Relaxed surfaces of Lu3Fe7Co2 (R-3m)

Miller indices refer to the conventional cell with roughly a = 5.0 Å, c = 24.4 Å. A slab's termination, or an adsorbate's site, needn't be the most stable one. Unless it was free, the lattice is the bulk crystal's, which may come from another functional.

A (0001) slab (8 Co, 28 Fe and 12 Lu atoms, net moment 78.7 μB), relaxed in r2SCAN:
48
Lattice="5.0776 0 0 0 8.7947 0 0 0 31.2147" pbc="T T F"
Fe 0 8.772 7.789
Lu 2.539 1.508 8.12
Lu 0 5.824 8.171
Fe 0 1.471 9.612
Fe 1.272 8.058 9.634
Fe 3.806 8.058 9.634
Fe 1.255 3.672 9.697
Fe 3.822 3.672 9.697
Fe 2.539 5.873 9.688
Co 0 0.002 11.613
Lu 2.539 1.455 11.589
Co 0 2.926 11.594
Co 2.539 4.398 11.599
Lu 0 5.874 11.6
Co 2.539 7.326 11.592
Fe 0 1.465 13.558
Fe 1.268 3.665 13.558
Fe 3.809 3.665 13.558
Fe 2.539 5.865 13.557
Fe 1.272 8.061 13.555
Fe 3.806 8.061 13.555
Lu 2.539 1.466 15.019
Lu 0 5.863 15.023
Fe 0 2.933 15.606
Fe 2.539 7.327 15.609
Lu 0 0 16.196
Lu 2.539 4.397 16.191
Fe 2.539 0.001 17.657
Fe 1.267 2.199 17.66
Fe 3.81 2.199 17.66
Fe 0 4.396 17.658
Fe 1.27 6.595 17.657
Fe 3.807 6.595 17.657
Lu 0 0.011 19.626
Co 2.539 1.464 19.602
Co 0 2.935 19.622
Lu 2.539 4.386 19.615
Co 0 5.862 19.616
Co 2.539 7.334 19.62
Fe 0 4.388 21.527
Fe 1.283 6.589 21.518
Fe 3.794 6.589 21.518
Fe 1.267 2.203 21.58
Fe 3.811 2.203 21.58
Fe 2.539 8.79 21.603
Lu 2.539 4.437 23.044
Lu 0 8.753 23.095
Fe 2.539 1.488 23.426

A (0001) slab (4 Co, 14 Fe and 6 Lu atoms, net moment 39.3 μB), relaxed in r2SCAN with the first 9 atoms held:
24
Lattice="5.0776 0 0 -2.5388 4.3974 0 0 0 30.6382" pbc="T T F"
Fe 0 1.466 13.557
Fe -1.269 3.664 13.557
Fe 1.269 3.664 13.557
Lu 2.539 1.466 15.031
Fe 0 2.932 15.607
Lu 0 0 16.184
Fe 2.539 0 17.657
Fe -1.269 2.199 17.657
Fe 1.269 2.199 17.657
Fe 0 0 7.811
Lu 2.539 1.466 8.091
Fe 0 1.47 9.652
Fe -1.266 3.663 9.652
Fe 1.266 3.663 9.652
Co 0 0 11.622
Lu 2.539 1.466 11.599
Co 0 2.932 11.606
Lu 0 0 19.615
Co 2.539 1.466 19.618
Co 0 2.932 19.634
Fe 2.539 0 21.545
Fe -1.27 2.199 21.545
Fe 1.27 2.199 21.545
Lu 0 0 23.01

A (10-11) slab (12 Co, 42 Fe and 18 Lu atoms, net moment 116 μB), relaxed in r2SCAN:
72
Lattice="5.0776 0 0 0 16.2415 0 0 0 28.2154" pbc="T T F"
Lu 0 0.022 7.914
Fe 0 6.204 8.094
Lu 0 12.82 8.144
Fe 2.539 14.476 8.079
Lu 2.539 4.659 8.203
Co 2.539 0.286 9.254
Co 0 8.403 9.255
Fe 1.269 2.297 9.48
Fe 3.808 2.297 9.48
Fe 1.244 10.455 9.486
Fe 3.834 10.455 9.486
Fe 0 4.443 9.755
Fe 2.539 12.598 9.752
Fe 1.291 6.56 10.098
Fe 3.787 6.56 10.098
Fe 1.242 14.678 10.133
Fe 3.836 14.678 10.133
Co 2.539 8.631 10.431
Co 0 0.565 10.573
Lu 2.539 4.136 11.317
Lu 0 12.263 11.309
Fe 0 2.739 11.62
Fe 2.539 10.822 11.574
Lu 0 8.899 11.931
Lu 2.539 0.785 11.987
Fe 2.539 7.02 12.265
Fe 0 15.104 12.298
Lu 0 5.552 12.556
Lu 2.539 13.666 12.56
Co 0 1.072 13.396
Co 2.539 9.19 13.38
Fe 1.274 3.11 13.775
Fe 3.804 3.11 13.775
Fe 1.27 11.227 13.76
Fe 3.808 11.227 13.76
Fe 2.539 5.251 14.108
Fe 0 13.372 14.108
Fe 1.274 7.392 14.441
Fe 3.804 7.392 14.441
Fe 1.27 15.516 14.456
Fe 3.808 15.516 14.456
Co 2.539 1.312 14.835
Co 0 9.43 14.819
Lu 0 4.95 15.66
Lu 2.539 13.078 15.655
Fe 0 11.64 15.917
Fe 2.539 3.482 15.95
Lu 2.539 9.717 16.228
Lu 0 1.603 16.284
Fe 0 7.763 16.595
Fe 2.539 15.921 16.642
Lu 2.539 6.366 16.898
Lu 0 14.48 16.907
Co 0 9.936 17.642
Co 2.539 1.871 17.784
Fe 1.291 3.942 18.117
Fe 3.787 3.942 18.117
Fe 1.242 12.066 18.082
Fe 3.836 12.066 18.082
Fe 0 6.059 18.46
Fe 2.539 14.145 18.463
Fe 1.244 0.047 18.729
Fe 3.834 0.047 18.729
Fe 1.269 8.205 18.735
Fe 3.808 8.205 18.735
Co 0 2.099 18.96
Co 2.539 10.216 18.961
Lu 2.539 5.843 20.012
Fe 0 4.298 20.122
Fe 2.539 12.268 20.136
Lu 0 13.923 20.071
Lu 0 10.48 20.301

A (01-12) slab (6 Co, 21 Fe and 9 Lu atoms, net moment 58.7 μB), relaxed in r2SCAN:
36
Lattice="5.0776 0 0 0 8.5083 0 0 0 26.2849" pbc="T T F"
Fe 1.277 1.002 7.684
Fe 3.8 1.002 7.684
Lu 2.539 3.78 7.683
Co 0 7.456 7.878
Fe 0 5.165 8.449
Fe 0 2.716 8.963
Lu 2.539 6.997 9.084
Fe 0 0.293 9.723
Lu 2.539 1.691 10.16
Fe 1.301 4.371 10.344
Fe 3.777 4.371 10.344
Co 0 6.463 10.469
Co 2.539 5.961 11.782
Fe 1.274 8.053 11.779
Fe 3.803 8.053 11.779
Lu 0 2.268 11.953
Fe 2.539 3.642 12.444
Fe 2.539 1.224 13.142
Lu 0 5.478 13.142
Fe 2.539 7.314 13.841
Lu 0 0.179 14.332
Fe 1.274 2.903 14.506
Fe 3.803 2.903 14.506
Co 2.539 4.995 14.503
Co 0 4.493 15.816
Fe 1.301 6.585 15.941
Fe 3.777 6.585 15.941
Lu 2.539 0.757 16.125
Fe 0 2.155 16.562
Lu 2.539 3.959 17.201
Fe 0 8.24 17.322
Fe 0 5.791 17.836
Co 0 3.5 18.407
Fe 1.277 1.446 18.601
Fe 3.8 1.446 18.601
Lu 2.539 7.176 18.602

A (02-21) slab (10 Co, 35 Fe and 15 Lu atoms, net moment 98.2 μB), relaxed in r2SCAN with the first 19 atoms held:
60
Lattice="5.0776 0 0 -2.5388 16.0418 0 0 0 25.8217" pbc="T T F"
Fe 0 1.534 11.082
Fe -1.269 9.555 11.082
Fe 1.269 9.555 11.082
Lu 2.539 3.001 11.216
Co 2.539 7.544 11.633
Fe 2.539 11.529 11.999
Co 2.539 15.515 12.365
Lu 0 4.015 12.781
Fe 2.539 5.483 12.916
Fe -1.269 13.504 12.916
Fe 1.269 13.504 12.916
Lu 0 7.418 13.094
Fe 1.269 1.333 13.271
Fe 3.808 1.333 13.271
Fe 2.539 9.354 13.271
Lu 0 10.821 13.406
Co 0 15.364 13.823
Fe 2.539 3.307 14.188
Co 2.539 7.293 14.554
Fe 0 11.909 7.789
Co 0 15.88 8.215
Lu 2.539 4.314 8.282
Fe -1.247 13.864 8.619
Fe 1.247 13.864 8.619
Fe 0 5.94 8.666
Lu 2.539 7.746 8.894
Lu 2.539 11.23 8.908
Fe 1.289 1.721 8.982
Fe 3.788 1.721 8.982
Fe 0 9.726 8.986
Co 2.539 15.757 9.422
Fe 0 3.708 9.788
Co 0 7.677 10.254
Lu 0 12.215 10.601
Fe 1.298 5.626 10.689
Fe 3.779 5.626 10.689
Fe 2.539 13.689 10.722
Lu 0 15.63 10.896
Lu 2.539 11.834 14.98
Fe 1.295 5.236 15.128
Fe 3.783 5.236 15.128
Fe 0 13.287 15.104
Lu 2.539 15.242 15.27
Fe 2.539 1.167 15.475
Fe -1.298 9.208 15.494
Fe 1.298 9.208 15.494
Lu 0 2.606 15.598
Co 0 7.159 15.911
Fe 0 11.111 16.401
Co 0 15.113 16.763
Fe 0 5.228 17.175
Fe -1.284 13.086 17.205
Fe 1.284 13.086 17.205
Lu 2.539 3.635 17.301
Lu 2.539 7.086 17.286
Fe 0 8.891 17.515
Fe 1.262 0.899 17.577
Fe 3.816 0.899 17.577
Lu 2.539 10.508 17.907
Co 2.539 14.966 17.932

A (10-14) slab (6 Co, 21 Fe and 9 Lu atoms, net moment 58.7 μB), relaxed in r2SCAN:
36
Lattice="5.0776 0 0 0 9.9083 0 0 0 25.3752" pbc="T T F"
Lu 0 6.662 7.601
Fe 0 3.659 8.121
Co 0 1.299 8.188
Fe 1.256 9.144 8.573
Fe 3.821 9.144 8.573
Lu 2.539 2.095 9.177
Fe 2.539 7.09 9.164
Fe 1.275 5.01 9.719
Fe 3.803 5.01 9.719
Fe 0 0.54 10.325
Co 0 3.033 10.348
Lu 0 7.465 10.644
Lu 2.539 9.263 11.164
Co 2.539 3.849 11.491
Fe 2.539 6.287 11.514
Fe 1.273 1.843 12.078
Fe 3.805 1.843 12.078
Lu 0 4.704 12.688
Fe 0 9.658 12.688
Fe 1.273 7.565 13.297
Fe 3.805 7.565 13.297
Fe 2.539 3.122 13.861
Co 2.539 5.559 13.884
Lu 2.539 0.146 14.211
Lu 0 1.943 14.731
Co 0 6.376 15.027
Fe 0 8.868 15.05
Fe 1.275 4.398 15.656
Fe 3.803 4.398 15.656
Fe 2.539 2.319 16.211
Lu 2.539 7.313 16.199
Fe 1.256 0.265 16.803
Fe 3.821 0.265 16.803
Co 0 8.109 17.187
Fe 0 5.75 17.254
Lu 0 2.746 17.774

A (11-26) slab (10 Co, 35 Fe and 15 Lu atoms, net moment 98.1 μB), relaxed in r2SCAN:
60
Lattice="8.7947 0 0 2.9316 9.4647 0 0 0 25.8957" pbc="T T F"
Fe 7.344 5.118 7.73
Lu 4.289 1.541 8.214
Fe 5.168 4.412 8.747
Fe 5.135 9.021 8.727
Fe 9.476 8.962 8.683
Fe 1.524 1.992 8.758
Lu 7.376 2.5 8.836
Fe 9.522 4.404 8.762
Lu 2.928 6.684 8.796
Co 5.955 6.644 8.869
Co 8.708 6.631 8.891
Fe 7.31 8.417 9.715
Fe 2.94 3.707 9.768
Lu 8.781 0.142 10.484
Fe 5.87 0.662 10.734
Fe 5.149 3.018 10.77
Fe 9.497 3.018 10.807
Co 4.407 5.333 10.826
Fe 5.112 7.704 10.779
Fe 9.547 7.69 10.801
Lu 7.329 5.329 10.854
Co 10.262 5.359 10.856
Lu 2.932 1.123 11.104
Fe 7.331 2.371 11.871
Fe 2.934 7.014 11.88
Lu 7.329 8.257 12.638
Fe 5.136 1.693 12.93
Lu 2.932 4.017 12.948
Co 5.85 4.026 12.938
Fe 5.133 6.346 12.931
Fe 4.397 8.749 12.948
Fe 0.73 1.687 12.965
Co 8.807 4.008 12.958
Fe 9.522 6.34 12.965
Lu 10.261 9.241 13.258
Fe 2.929 1.019 14.015
Fe 7.327 5.662 14.024
Lu 2.931 6.91 14.792
Co 4.396 2.674 15.039
Lu 7.328 2.704 15.042
Fe 0.751 0.329 15.116
Fe 5.111 0.343 15.094
Co 1.456 2.7 15.069
Fe 5.161 5.015 15.089
Fe 9.509 5.015 15.126
Fe 8.788 7.372 15.162
Lu 5.877 7.891 15.411
Fe 2.923 4.326 16.128
Fe 10.279 9.081 16.18
Co 5.95 1.403 17.005
Co 8.702 1.389 17.027
Lu 2.935 1.349 17.099
Fe 5.136 3.629 17.133
Fe 9.49 3.621 17.149
Lu 7.281 5.534 17.06
Fe 4.339 6.041 17.138
Fe 3.659 8.477 17.168
Fe 8.114 8.536 17.213
Lu 10.368 6.492 17.682
Fe 7.314 2.915 18.165

A (01-15) slab (8 Co, 28 Fe and 12 Lu atoms, net moment 77.9 μB), relaxed in r2SCAN with the first 18 atoms held:
48
Lattice="5.0776 0 0 2.5388 10.8402 0 0 0 27.8944" pbc="T T F"
Lu 2.539 2.376 11.79
Co 2.539 6.883 11.946
Fe 2.539 9.299 12.174
Fe 5.078 0.961 12.48
Fe 5.078 3.462 12.786
Co 5.078 5.879 13.014
Lu 5.078 10.385 13.17
Fe 3.808 7.813 13.794
Fe 6.347 7.813 13.794
Lu 2.539 4.894 14.1
Fe 1.269 1.976 14.406
Fe 3.808 1.976 14.406
Lu 2.539 10.244 15.03
Co 5.078 3.91 15.186
Fe 5.078 6.326 15.414
Fe 5.078 8.828 15.72
Fe 2.539 0.489 16.026
Co 2.539 2.906 16.254
Lu 2.539 10.662 7.857
Fe 3.822 7.914 8.036
Fe 6.334 7.914 8.036
Lu 5.078 5.325 8.366
Co 5.078 9.763 8.845
Fe 2.539 1.326 8.974
Fe 2.539 3.914 9.293
Fe 2.539 6.359 9.523
Co 2.539 8.762 9.829
Lu 5.078 2.506 9.906
Fe 3.798 10.796 10.582
Fe 6.357 10.796 10.582
Lu 5.078 7.815 10.869
Fe 1.246 4.934 11.099
Fe 3.831 4.934 11.099
Lu 2.539 7.409 16.412
Fe 1.244 4.852 17.087
Fe 3.833 4.852 17.087
Lu 5.078 1.933 17.333
Fe 3.794 9.831 17.606
Fe 6.361 9.831 17.606
Lu 5.078 7.325 18.341
Co 2.539 0.902 18.463
Fe 2.539 3.36 18.645
Fe 2.539 5.868 18.866
Fe 2.539 8.365 19.183
Co 5.078 0.044 19.311
Lu 5.078 4.463 19.789
Fe 1.21 1.916 20.142
Fe 3.867 1.916 20.142

A (11-20) slab (10 Co, 35 Fe and 15 Lu atoms, net moment 95.9 μB), relaxed in r2SCAN with the first 24 atoms held:
60
Lattice="8.5083 0 0 -3.0302 8.2562 0 0 0 26.6647" pbc="T T F"
Lu 0 0 11.428
Lu 3.208 1.177 11.428
Co 7.49 2.749 11.428
Fe 5.169 3.458 11.428
Fe 2.739 4.128 11.428
Fe 0.31 4.798 11.428
Co -2.012 5.507 11.428
Lu 2.27 7.079 11.428
Fe 5.926 1.394 12.698
Fe 1.067 2.734 12.698
Fe 4.411 5.522 12.698
Fe -0.448 6.862 12.698
Fe 4.254 0 13.967
Fe 1.825 0.67 13.967
Co -0.497 1.379 13.967
Lu 3.785 2.951 13.967
Lu -1.515 4.128 13.967
Lu 1.693 5.305 13.967
Co 5.975 6.877 13.967
Fe 3.653 7.586 13.967
Fe 5.926 1.394 15.237
Fe 1.067 2.734 15.236
Fe 4.411 5.522 15.236
Fe -0.448 6.862 15.237
Fe 6.07 1.349 7.759
Fe 0.882 2.67 7.762
Fe 4.596 5.586 7.762
Fe -0.592 6.907 7.759
Lu 3.788 2.908 8.739
Lu 1.69 5.348 8.739
Fe 4.254 0 8.895
Fe 1.877 0.714 8.927
Fe 3.601 7.542 8.927
Co 8.035 1.28 9.012
Lu -1.515 4.128 8.98
Co -2.557 6.977 9.012
Fe 5.886 1.398 10.148
Fe 1.102 2.779 10.132
Fe 4.376 5.478 10.132
Fe -0.407 6.858 10.148
Lu 0 0 16.505
Lu 3.192 1.18 16.503
Co -1.006 2.753 16.485
Fe 5.144 3.44 16.532
Fe 0.334 4.816 16.532
Co 6.484 5.503 16.485
Lu 2.286 7.076 16.503
Fe 2.739 4.128 16.573
Fe 5.907 1.421 17.756
Fe 1.069 2.765 17.788
Fe 4.409 5.491 17.788
Fe -0.429 6.835 17.756
Co 8.01 1.348 18.844
Lu -1.515 4.128 18.839
Co -2.532 6.908 18.844
Fe 4.254 0 18.92
Fe 1.797 0.655 18.956
Fe 3.681 7.602 18.956
Lu 3.8 2.859 19.1
Lu 1.678 5.397 19.1

A (01-18) slab (10 Co, 35 Fe and 15 Lu atoms, net moment 97.6 μB), relaxed in r2SCAN:
60
Lattice="5.0776 0 0 0 14.1881 0 0 0 26.8802" pbc="T T F"
Fe 0 11.161 7.741
Co 2.539 7.529 7.927
Lu 2.539 1.045 7.955
Fe 1.297 3.65 8.221
Fe 3.781 3.65 8.221
Fe 0 13.572 8.535
Lu 0 6.566 8.671
Lu 2.539 12.062 8.75
Fe 1.258 9.41 8.897
Fe 3.819 9.41 8.897
Fe 0 1.784 9.297
Co 2.539 5.36 9.319
Co 0 4.092 10.128
Fe 2.539 7.674 10.171
Fe 1.293 0.017 10.497
Fe 3.784 0.017 10.497
Lu 0 11.555 10.61
Lu 2.539 2.91 10.916
Fe 2.539 10.045 10.984
Fe 1.272 5.836 11.352
Fe 3.806 5.836 11.352
Lu 0 8.501 11.365
Co 0 1.706 11.768
Fe 2.539 12.408 11.828
Co 2.539 0.495 12.576
Fe 0 4.014 12.553
Lu 2.539 7.947 13.126
Fe 1.269 10.606 13.095
Fe 3.809 10.606 13.095
Fe 0 6.396 13.44
Lu 0 13.49 13.44
Fe 1.269 2.185 13.785
Fe 3.809 2.185 13.785
Lu 2.539 4.844 13.754
Fe 0 8.777 14.327
Co 2.539 12.296 14.304
Fe 2.539 0.383 15.052
Co 0 11.085 15.113
Lu 0 4.29 15.515
Fe 1.272 6.955 15.528
Fe 3.806 6.955 15.528
Fe 2.539 2.746 15.896
Lu 2.539 9.881 15.964
Lu 0 1.236 16.271
Fe 1.293 12.775 16.383
Fe 3.784 12.775 16.383
Fe 2.539 5.118 16.709
Co 0 8.699 16.752
Co 2.539 7.431 17.561
Fe 0 11.007 17.583
Fe 1.258 3.381 17.984
Fe 3.819 3.381 17.984
Lu 2.539 0.73 18.13
Lu 0 6.225 18.209
Fe 0 13.407 18.345
Fe 1.297 9.141 18.659
Fe 3.781 9.141 18.659
Lu 2.539 11.746 18.925
Co 2.539 5.262 18.953
Fe 0 1.631 19.139
